Relaxed surfaces of SnZnP2 (P3m1)

Miller indices refer to the conventional cell with roughly a = 3.8 Å, c = 6.1 Å. A slab's termination, or an adsorbate's site, needn't be the most stable one. Unless it was free, the lattice is the bulk crystal's, which may come from another functional.

A (10-13) slab (28 P, 14 Sn and 14 Zn atoms), relaxed in r2SCAN+rVV10 with the first 20 atoms held:
56
Lattice="7.6307 0 0 1.9077 11.8502 0 0 0 26.9678" pbc="T T F"
P 3.815 9.946 10.893
P 7.631 9.946 10.893
P 1.908 3.51 11.119
P 5.723 3.51 11.119
Zn 3.815 3.145 12.572
Zn 7.631 3.145 12.572
Sn 1.908 9.738 12.585
Sn 5.723 9.738 12.585
P 1.908 7.182 12.704
P 5.723 7.182 12.704
P 3.815 0.746 12.929
P 7.631 0.746 12.929
Zn 1.908 0.382 14.383
Zn 5.723 0.382 14.383
Sn 3.815 6.974 14.396
Sn 7.631 6.974 14.396
P 3.815 4.418 14.515
P 7.631 4.418 14.515
P 3.815 9.832 14.74
P 7.631 9.832 14.74
Sn 1.206 6.433 6.96
P 8.971 8.973 7.429
P 7.807 2.396 7.596
P 3.748 5.124 7.799
Zn 2.719 10.72 7.965
Sn 2.407 3.085 8.678
Sn 6.216 4.159 8.682
P 4.951 10.457 8.778
Zn 7.089 8.964 8.854
P 3.673 0.691 9.025
P 7.552 0.756 8.999
P 7.394 6.41 9.205
Zn 2.724 8.412 9.289
P 3.642 6.335 9.586
Zn 1.575 5.868 10.74
Sn 5.591 0.708 10.82
Zn 5.517 5.919 10.874
Sn 1.746 0.764 10.957
Sn 1.909 4.047 16.1
Sn 5.725 4.061 16.09
Zn 5.729 9.969 16.149
Zn 1.885 9.969 16.156
P 1.923 1.552 16.438
P 5.751 1.569 16.406
P 5.732 5.809 17.812
P 1.928 5.715 17.9
Sn 3.855 1.084 18.033
Sn 7.634 1.095 18.049
P 1.697 10.477 18.411
P 5.997 10.468 18.4
Sn 3.844 9.097 18.481
Zn 3.881 4.643 18.698
Zn 7.593 4.653 18.693
P 4.141 2.675 19.945
P 7.347 2.692 19.956
Zn 1.929 2.708 20.126

A (10-13) slab (40 P, 20 Sn and 20 Zn atoms), relaxed in r2SCAN+rVV10 with the first 24 atoms held:
80
Lattice="7.6307 0 0 1.9077 11.8502 0 0 0 32.3997" pbc="T T F"
Zn 1.908 0.382 14.383
Zn 5.723 0.382 14.383
Sn 3.815 6.974 14.396
Sn 7.631 6.974 14.396
P 3.815 4.418 14.515
P 7.631 4.418 14.515
P 3.815 9.832 14.74
P 7.631 9.832 14.74
Sn 1.908 4.21 16.206
Sn 5.723 4.21 16.206
Zn 1.908 9.468 16.193
Zn 5.723 9.468 16.193
P 1.908 1.654 16.325
P 5.723 1.654 16.325
P 1.908 7.068 16.55
P 5.723 7.068 16.55
Sn 3.815 1.446 18.017
Sn 7.631 1.446 18.017
Zn 3.815 6.704 18.004
Zn 7.631 6.704 18.004
P 1.908 10.74 18.136
P 5.723 10.74 18.136
P 3.815 4.305 18.361
P 7.631 4.305 18.361
Sn 1.377 6.529 7.258
P 8.986 9.107 7.349
P 7.951 2.499 7.662
P 3.977 4.899 7.801
Zn 2.793 10.809 7.925
P 4.01 0.781 8.56
P 5.063 10.599 8.624
Sn 2.589 2.964 8.817
Sn 6.339 4.212 8.764
Zn 7.169 9.145 8.831
P 7.626 0.823 8.991
Zn 2.841 8.441 9.125
P 7.317 6.531 9.305
P 3.632 6.292 9.467
P 3.968 10.035 10.52
Sn 5.494 0.781 10.684
Zn 1.564 5.909 10.696
Zn 5.452 5.998 10.913
P 7.677 10.055 10.913
Sn 1.61 0.761 11.097
P 5.773 3.47 11.135
P 1.932 3.608 11.185
Zn 7.617 3.204 12.531
Zn 3.812 3.254 12.498
P 1.897 7.204 12.65
Sn 5.717 9.819 12.561
P 5.723 7.263 12.748
P 3.744 0.804 12.814
Sn 1.794 9.79 12.789
P 7.624 0.824 13.058
Zn 1.908 4.054 19.749
Zn 5.72 4.264 19.68
Sn 7.628 10.4 19.657
Sn 3.822 10.571 19.927
P 3.91 7.916 20.026
P 7.675 7.904 20.055
P 2.307 1.793 20.174
P 5.927 0.214 21.519
Zn 0.515 1.052 21.525
Sn 5.788 7.383 21.633
Sn 1.991 7.618 21.611
Zn 3.909 1.432 21.828
P 1.91 5.13 21.824
P 5.747 4.794 21.967
Sn 7.794 4.231 23.429
Sn 3.695 4.489 23.49
P 0.98 1.834 23.696
P 6.026 8.769 23.704
P 1.936 8.922 23.728
Sn 7.742 10.868 23.87
P 3.162 2.048 23.974
Zn 3.964 7.981 24.441
Zn 7.866 7.467 24.506
P 3.656 5.949 25.517
P 8.029 5.43 25.601
Zn 5.831 5.622 25.67

A (01-13) slab (28 P, 14 Sn and 14 Zn atoms), relaxed in r2SCAN+rVV10 with the first 22 atoms held:
56
Lattice="7.6307 0 0 -1.9077 11.8502 0 0 0 26.9546" pbc="T T F"
P 1.908 3.75 11.246
P 5.723 3.75 11.246
Zn 1.908 11.564 11.378
Zn 5.723 11.564 11.378
P 0 10.086 11.624
P 3.815 10.086 11.624
Sn 1.908 8.148 12.572
Sn 5.723 8.148 12.572
P 0 6.514 13.057
P 3.815 6.514 13.057
Zn 1.908 2.477 13.189
Zn 5.723 2.477 13.189
P 0 0.999 13.435
P 3.815 0.999 13.435
Sn 0 10.912 14.383
Sn 3.815 10.912 14.383
P 1.908 9.278 14.867
P 5.723 9.278 14.867
Zn 0 5.241 14.999
Zn 3.815 5.241 14.999
P 1.908 3.763 15.246
P 5.723 3.763 15.246
Sn 5.534 11.082 7.084
Zn 5.768 6.471 7.947
P 0.865 11.06 7.929
P -0.128 4.864 8.246
Zn 1.933 5.955 8.245
P 3.003 10.885 8.153
P 4.004 4.962 8.25
P 5.723 8.711 8.326
Sn 1.821 2.635 8.832
Sn 5.786 2.727 8.884
P 3.879 0.64 9.214
P -0.023 0.828 9.254
Zn 0.105 9.223 9.382
Zn 3.726 8.997 9.497
P 1.805 7.638 9.856
Sn 0.041 5.324 10.809
Sn 3.799 5.294 10.814
Sn 3.564 1.85 16.317
Sn 7.226 1.819 16.395
P 1.642 0.295 16.649
P 5.449 0.084 16.776
P 4.164 6.673 16.819
Zn 5.88 8.2 16.942
P 0.383 6.554 17
Zn 2.172 8.098 16.972
Sn 1.466 4.377 17.73
Sn 5.248 4.558 17.742
Zn 0.103 10.606 18.258
Zn 3.87 10.182 18.397
P -0.483 3.111 18.683
P 3.427 3.078 18.66
P 1.842 9.358 18.988
P 5.934 9.399 18.957
Sn 0.026 7.507 19.559
